Relaxed structures from a DFT study of these cases:
- a layer of atomic N on the Pt(111) surface; 4.2 N atoms/nm²
- subsurface interstitial N under the Pt(111) surface
- inward diffusion of N at the Pt(111) surface
- outward diffusion of N at the Pt(111) surface
- the transition state for diffusion of N into the Pt(111) surface

They can include metastable forms, forms that only their symmetry keeps from distorting, and reference structures, such as a clean host or a free molecule. Many lattices were held, and may come from another functional. Learned potentials proposed many of the starting structures, and made any amorphous part.

A slab (2 N and 42 Pt atoms), relaxed in rev-vdW-DF2 with the first 14 atoms held:
44
Lattice="7.3901 0 0 -3.695 6.4 0 0 0 24.9" pbc="T T F"
Pt 4.223 0.61 5.5
Pt -0.528 1.524 5.5
Pt 2.111 2.438 5.5
Pt 4.751 3.352 5.5
Pt 0 4.267 5.5
Pt 2.639 5.181 5.5
Pt -2.112 6.095 5.5
Pt 5.807 0.305 7.781
Pt 1.056 1.219 7.781
Pt 3.695 2.133 7.781
Pt -1.056 3.048 7.781
Pt 1.584 3.962 7.781
Pt 4.223 4.876 7.781
Pt -0.528 5.79 7.781
Pt 0.001 0.003 10.056
Pt 2.638 0.919 10.052
Pt 5.276 1.825 10.053
Pt 0.522 2.741 10.051
Pt 3.164 3.659 10.058
Pt -1.584 4.572 10.053
Pt 1.057 5.483 10.053
Pt 4.214 0.612 12.321
Pt -0.532 1.53 12.335
Pt 2.107 2.441 12.332
Pt 4.75 3.354 12.331
Pt 0.002 4.265 12.327
Pt 2.643 5.181 12.333
Pt -2.116 6.092 12.324
Pt 5.806 0.302 14.591
Pt 1.059 1.226 14.621
Pt 3.713 2.143 14.619
Pt -1.037 3.051 14.63
Pt 1.581 3.94 14.632
Pt 4.205 4.888 14.644
Pt -0.539 5.814 14.598
Pt 5.229 1.824 16.94
Pt -1.556 4.595 16.887
Pt 1.037 5.464 16.862
Pt 2.685 0.846 17.006
Pt 3.263 3.726 16.986
Pt -3.668 6.353 17.002
Pt 0.518 2.777 17.121
N 2.255 2.442 18.036
N -0.631 1.441 18.063

A slab (2 N and 42 Pt atoms), relaxed in rev-vdW-DF2 with the first 14 atoms held:
44
Lattice="7.3901 0 0 -3.695 6.4 0 0 0 24.9" pbc="T T F"
Pt 4.223 0.61 5.5
Pt -0.528 1.524 5.5
Pt 2.111 2.438 5.5
Pt 4.751 3.352 5.5
Pt 0 4.267 5.5
Pt 2.639 5.181 5.5
Pt -2.112 6.095 5.5
Pt 5.807 0.305 7.781
Pt 1.056 1.219 7.781
Pt 3.695 2.133 7.781
Pt -1.056 3.048 7.781
Pt 1.584 3.962 7.781
Pt 4.223 4.876 7.781
Pt -0.528 5.79 7.781
Pt 2.64 0.917 10.048
Pt -1.588 4.569 10.048
Pt 1.058 5.481 10.048
Pt 5.277 1.828 10.055
Pt 0.528 2.742 10.055
Pt 3.167 3.656 10.065
Pt 3.694 6.398 10.055
Pt 4.216 0.617 12.313
Pt -0.529 1.521 12.317
Pt 2.113 2.435 12.34
Pt 4.748 3.352 12.34
Pt 0.011 4.264 12.313
Pt 2.637 5.176 12.34
Pt -2.119 6.082 12.314
Pt 5.796 0.309 14.581
Pt 1.051 1.204 14.58
Pt 3.686 2.145 14.64
Pt -1.046 3.046 14.581
Pt 1.6 3.956 14.64
Pt 4.21 4.858 14.641
Pt -0.53 5.785 14.556
Pt -0.002 0.023 16.889
Pt 2.627 0.877 16.882
Pt 5.3 1.809 16.89
Pt 0.501 2.724 16.89
Pt -1.552 4.573 16.883
Pt 1.03 5.506 16.883
Pt 3.165 3.652 17.038
N 3.168 3.656 18.994
N 3.17 3.658 20.117

A slab (2 N and 42 Pt atoms), relaxed in rev-vdW-DF2 with the first 14 atoms held:
44
Lattice="7.3901 0 0 -3.695 6.4 0 0 0 24.9" pbc="T T F"
Pt 4.223 0.61 5.5
Pt -0.528 1.524 5.5
Pt 2.111 2.438 5.5
Pt 4.751 3.352 5.5
Pt 0 4.267 5.5
Pt 2.639 5.181 5.5
Pt -2.112 6.095 5.5
Pt 5.807 0.305 7.781
Pt 1.056 1.219 7.781
Pt 3.695 2.133 7.781
Pt -1.056 3.048 7.781
Pt 1.584 3.962 7.781
Pt 4.223 4.876 7.781
Pt -0.528 5.79 7.781
Pt 0.006 0.009 10.047
Pt 3.156 3.662 10.047
Pt -1.587 4.564 10.047
Pt 2.643 0.912 10.057
Pt 5.271 1.832 10.062
Pt 0.523 2.746 10.065
Pt 1.056 5.493 10.062
Pt -0.53 1.53 12.344
Pt 2.1 2.45 12.334
Pt 4.729 3.354 12.325
Pt -0.001 4.261 12.349
Pt 2.644 5.205 12.32
Pt -2.09 6.082 12.31
Pt 4.224 0.611 12.354
Pt 1.113 1.073 14.593
Pt 3.65 2.117 14.638
Pt 4.237 4.879 14.615
Pt 5.802 0.37 14.666
Pt -1.211 3.075 14.652
Pt 1.712 4.089 14.656
Pt -0.483 5.739 14.663
N 0.541 2.739 15.414
Pt 0.016 0.005 16.957
Pt 2.666 0.858 16.963
Pt 1.101 5.502 17.026
Pt 5.325 1.759 17.125
Pt 3.156 3.674 17.072
Pt -1.499 4.617 17.104
Pt 0.609 2.7 17.344
N 4.776 3.357 18.099

A slab (2 N and 42 Pt atoms), relaxed in rev-vdW-DF2 with the first 14 atoms held:
44
Lattice="7.3901 0 0 -3.695 6.4 0 0 0 24.9" pbc="T T F"
Pt 4.223 0.61 5.5
Pt -0.528 1.524 5.5
Pt 2.111 2.438 5.5
Pt 4.751 3.352 5.5
Pt 0 4.267 5.5
Pt 2.639 5.181 5.5
Pt -2.112 6.095 5.5
Pt 5.807 0.305 7.781
Pt 1.056 1.219 7.781
Pt 3.695 2.133 7.781
Pt -1.056 3.048 7.781
Pt 1.584 3.962 7.781
Pt 4.223 4.876 7.781
Pt -0.528 5.79 7.781
Pt 2.641 0.917 10.05
Pt 0.532 2.741 10.047
Pt 5.279 1.838 10.059
Pt 3.172 3.658 10.066
Pt -1.586 4.571 10.056
Pt 1.06 5.485 10.053
Pt 3.689 6.399 10.05
Pt 4.226 0.621 12.313
Pt -0.532 1.534 12.322
Pt 2.118 2.451 12.334
Pt 0.002 4.261 12.312
Pt -2.119 6.102 12.306
Pt 4.749 3.367 12.367
Pt 2.639 5.188 12.351
Pt -0.522 5.793 14.541
Pt 5.797 0.348 14.63
Pt 1.054 1.251 14.583
Pt 1.605 3.982 14.648
Pt 3.702 2.162 14.651
Pt -1.065 3.077 14.654
Pt 4.229 4.901 14.674
N -0.531 5.825 16.528
Pt 0.026 0.089 16.894
Pt 0.482 2.861 16.937
Pt 2.478 1.148 17.042
Pt 5.282 1.721 17.064
Pt 3.086 3.687 17.136
Pt 1.27 5.485 17.113
Pt -1.746 4.507 17.301
N 4.597 3.118 18.227

A slab (2 N and 42 Pt atoms), relaxed in rev-vdW-DF2 with the first 14 atoms held:
44
Lattice="7.3901 0 0 -3.695 6.4 0 0 0 24.9" pbc="T T F"
Pt 4.223 0.61 5.5
Pt -0.528 1.524 5.5
Pt 2.111 2.438 5.5
Pt 4.751 3.352 5.5
Pt 0 4.267 5.5
Pt 2.639 5.181 5.5
Pt -2.112 6.095 5.5
Pt 5.807 0.305 7.781
Pt 1.056 1.219 7.781
Pt 3.695 2.133 7.781
Pt -1.056 3.048 7.781
Pt 1.584 3.962 7.781
Pt 4.223 4.876 7.781
Pt -0.528 5.79 7.781
Pt 3.132 3.647 10.042
Pt 1.063 5.515 10.042
Pt -3.676 6.374 10.043
Pt 2.638 0.914 10.08
Pt 5.28 1.835 10.072
Pt 0.513 2.741 10.069
Pt -1.584 4.565 10.069
Pt -0.477 1.358 12.338
Pt 4.578 3.382 12.339
Pt 0.106 4.39 12.334
Pt 2.632 5.175 12.346
Pt 4.236 0.659 12.383
Pt 2.059 2.418 12.372
Pt -2.063 6.056 12.374
N -1.059 3.044 13.092
Pt 5.816 0.306 14.726
Pt 1.087 1.191 14.674
Pt 3.713 2.125 14.715
Pt 1.63 3.939 14.727
Pt 4.248 4.868 14.699
Pt -0.491 5.754 14.719
Pt -1.04 3.033 15.025
Pt 0.077 0.017 16.984
Pt 2.702 0.854 16.997
Pt 1.134 5.452 17.034
Pt 0.694 2.686 17.114
Pt 3.211 3.656 17.102
Pt 5.374 1.709 17.275
Pt -1.447 4.614 17.271
N 4.795 3.333 18.19

A slab (2 N and 42 Pt atoms), relaxed in rev-vdW-DF2 with the first 14 atoms held:
44
Lattice="7.3901 0 0 -3.695 6.4 0 0 0 24.9" pbc="T T F"
Pt 4.223 0.61 5.5
Pt -0.528 1.524 5.5
Pt 2.111 2.438 5.5
Pt 4.751 3.352 5.5
Pt 0 4.267 5.5
Pt 2.639 5.181 5.5
Pt -2.112 6.095 5.5
Pt 5.807 0.305 7.781
Pt 1.056 1.219 7.781
Pt 3.695 2.133 7.781
Pt -1.056 3.048 7.781
Pt 1.584 3.962 7.781
Pt 4.223 4.876 7.781
Pt -0.528 5.79 7.781
Pt 5.288 1.803 10.025
Pt 3.14 3.662 10.024
Pt -1.567 4.595 10.025
Pt 2.64 0.924 10.086
Pt 0.519 2.74 10.086
Pt 1.056 5.486 10.076
Pt -3.688 6.396 10.086
Pt 4.75 3.354 12.157
Pt 4.215 0.608 12.383
Pt -0.535 1.518 12.386
Pt 2.107 2.45 12.385
Pt 0.007 4.264 12.384
Pt 2.639 5.191 12.383
Pt -2.102 6.095 12.385
N 4.749 3.355 14.101
Pt 5.745 0.352 14.731
Pt 1.054 1.221 14.7
Pt 1.65 3.992 14.73
Pt -0.54 5.72 14.731
Pt 3.57 2.002 14.795
Pt -0.88 3.01 14.796
Pt 4.167 5.053 14.796
Pt 1.052 5.489 17.044
Pt -0.041 0.087 17.063
Pt 2.582 0.845 17.063
Pt 0.616 2.735 17.063
Pt 5.266 1.768 17.174
Pt 3.113 3.7 17.174
Pt -1.528 4.598 17.173
N 4.747 3.355 18.17

A slab (2 N and 42 Pt atoms), relaxed in rev-vdW-DF2 with the first 14 atoms held:
44
Lattice="7.3901 0 0 -3.695 6.4 0 0 0 24.9" pbc="T T F"
Pt 4.223 0.61 5.5
Pt -0.528 1.524 5.5
Pt 2.111 2.438 5.5
Pt 4.751 3.352 5.5
Pt 0 4.267 5.5
Pt 2.639 5.181 5.5
Pt -2.112 6.095 5.5
Pt 5.807 0.305 7.781
Pt 1.056 1.219 7.781
Pt 3.695 2.133 7.781
Pt -1.056 3.048 7.781
Pt 1.584 3.962 7.781
Pt 4.223 4.876 7.781
Pt -0.528 5.79 7.781
Pt 2.605 0.906 10.037
Pt 0.539 2.779 10.037
Pt 3.194 3.629 10.048
Pt 5.286 1.824 10.073
Pt -1.585 4.568 10.086
Pt 1.059 5.494 10.069
Pt 3.686 6.396 10.066
Pt 4.056 0.638 12.329
Pt -0.403 1.648 12.325
Pt 2.12 2.434 12.338
Pt 2.699 5.014 12.337
Pt 4.804 3.306 12.409
Pt 0.022 4.316 12.389
Pt -2.152 6.057 12.374
N 5.811 0.307 13.069
Pt 1.097 1.171 14.666
Pt 3.742 2.087 14.719
Pt -1.013 3.007 14.73
Pt 1.633 3.912 14.724
Pt 4.26 4.823 14.729
Pt -0.504 5.732 14.734
Pt 5.842 0.247 15.007
Pt 2.672 0.838 16.991
Pt 0.62 2.683 16.988
Pt 0.073 0.005 17.136
Pt 3.141 3.65 17.123
Pt -1.481 4.574 17.149
Pt 1.089 5.434 17.181
Pt 5.344 1.726 17.276
N 4.769 3.358 18.148

A slab (2 N and 42 Pt atoms), relaxed in rev-vdW-DF2 with the first 14 atoms held:
44
Lattice="7.3901 0 0 -3.695 6.4 0 0 0 24.9" pbc="T T F"
Pt 4.223 0.61 5.5
Pt -0.528 1.524 5.5
Pt 2.111 2.438 5.5
Pt 4.751 3.352 5.5
Pt 0 4.267 5.5
Pt 2.639 5.181 5.5
Pt -2.112 6.095 5.5
Pt 5.807 0.305 7.781
Pt 1.056 1.219 7.781
Pt 3.695 2.133 7.781
Pt -1.056 3.048 7.781
Pt 1.584 3.962 7.781
Pt 4.223 4.876 7.781
Pt -0.528 5.79 7.781
Pt 0.017 0.017 10.027
Pt 3.174 3.634 10.031
Pt 1.034 5.493 10.028
Pt 2.641 0.918 10.066
Pt 5.285 1.831 10.084
Pt 0.527 2.752 10.083
Pt -1.589 4.568 10.086
Pt 2.644 5.178 12.178
Pt 4.226 0.617 12.368
Pt -0.518 1.525 12.376
Pt 2.106 2.439 12.378
Pt 4.758 3.345 12.397
Pt 0.011 4.269 12.394
Pt -2.091 6.083 12.361
N 2.65 5.163 14.12
Pt 1.06 1.138 14.664
Pt 3.663 2.153 14.706
Pt -1.033 3.027 14.748
Pt -0.464 5.773 14.712
Pt 5.743 0.481 14.779
Pt 4.423 4.809 14.794
Pt 1.493 3.807 14.856
Pt 2.62 0.828 16.982
Pt 3.685 6.361 17.012
Pt 0.55 2.619 17.091
Pt 1.073 5.444 17.085
Pt 5.285 1.728 17.218
Pt 3.09 3.61 17.195
Pt -1.488 4.559 17.176
N 4.751 3.342 18.169

A slab (2 N and 42 Pt atoms), relaxed in rev-vdW-DF2 with the first 14 atoms held:
44
Lattice="7.3901 0 0 -3.695 6.4 0 0 0 24.9" pbc="T T F"
Pt 4.223 0.61 5.5
Pt -0.528 1.524 5.5
Pt 2.111 2.438 5.5
Pt 4.751 3.352 5.5
Pt 0 4.267 5.5
Pt 2.639 5.181 5.5
Pt -2.112 6.095 5.5
Pt 5.807 0.305 7.781
Pt 1.056 1.219 7.781
Pt 3.695 2.133 7.781
Pt -1.056 3.048 7.781
Pt 1.584 3.962 7.781
Pt 4.223 4.876 7.781
Pt -0.528 5.79 7.781
Pt 5.279 1.829 10.05
Pt 3.168 3.658 10.05
Pt -1.584 4.572 10.05
Pt 2.642 0.916 10.058
Pt 0.526 2.746 10.058
Pt 1.055 5.486 10.067
Pt 3.694 6.398 10.057
Pt 4.225 0.612 12.344
Pt -0.535 1.521 12.322
Pt 2.111 2.448 12.323
Pt 4.751 3.355 12.326
Pt -0.002 4.27 12.344
Pt 2.638 5.181 12.343
Pt -2.104 6.094 12.323
Pt 1.054 1.222 14.568
Pt 3.689 2.135 14.621
Pt -1.054 3.048 14.621
Pt 4.222 4.883 14.621
Pt 5.785 0.326 14.652
Pt 1.608 3.973 14.652
Pt -0.536 5.768 14.652
N 1.05 1.224 16.572
Pt 5.353 1.822 17.016
Pt 3.109 3.597 17.017
Pt -1.621 4.653 17.017
Pt 1.049 5.49 16.985
Pt 2.859 0.842 17.091
Pt 0.474 2.982 17.088
Pt 3.508 6.248 17.088
N 4.744 3.357 18.081

A slab (2 N and 42 Pt atoms), relaxed in rev-vdW-DF2 with the first 14 atoms held:
44
Lattice="7.3901 0 0 -3.695 6.4 0 0 0 24.9" pbc="T T F"
Pt 4.223 0.61 5.5
Pt -0.528 1.524 5.5
Pt 2.111 2.438 5.5
Pt 4.751 3.352 5.5
Pt 0 4.267 5.5
Pt 2.639 5.181 5.5
Pt -2.112 6.095 5.5
Pt 5.807 0.305 7.781
Pt 1.056 1.219 7.781
Pt 3.695 2.133 7.781
Pt -1.056 3.048 7.781
Pt 1.584 3.962 7.781
Pt 4.223 4.876 7.781
Pt -0.528 5.79 7.781
Pt 2.64 0.918 10.053
Pt 5.281 1.829 10.053
Pt 0.526 2.741 10.053
Pt 3.168 3.656 10.053
Pt -1.584 4.574 10.053
Pt 1.057 5.486 10.06
Pt -3.692 6.399 10.053
Pt 4.224 0.61 12.333
Pt -0.534 1.515 12.327
Pt 2.11 2.449 12.327
Pt 4.752 3.353 12.33
Pt 0.001 4.267 12.331
Pt 2.641 5.181 12.333
Pt -2.099 6.094 12.327
Pt 5.805 0.316 14.645
Pt 1.056 1.219 14.583
Pt 3.69 2.129 14.609
Pt -1.047 3.043 14.609
Pt 1.596 3.957 14.645
Pt 4.224 4.884 14.609
Pt -0.537 5.782 14.645
Pt 1.053 5.481 16.915
Pt 7.328 0.023 16.995
Pt 2.643 0.846 16.993
Pt 5.232 1.781 16.993
Pt 0.578 2.777 16.994
Pt 3.15 3.714 16.991
Pt -1.527 4.551 16.992
N 1.054 1.216 18.067
N 4.748 3.348 18.056
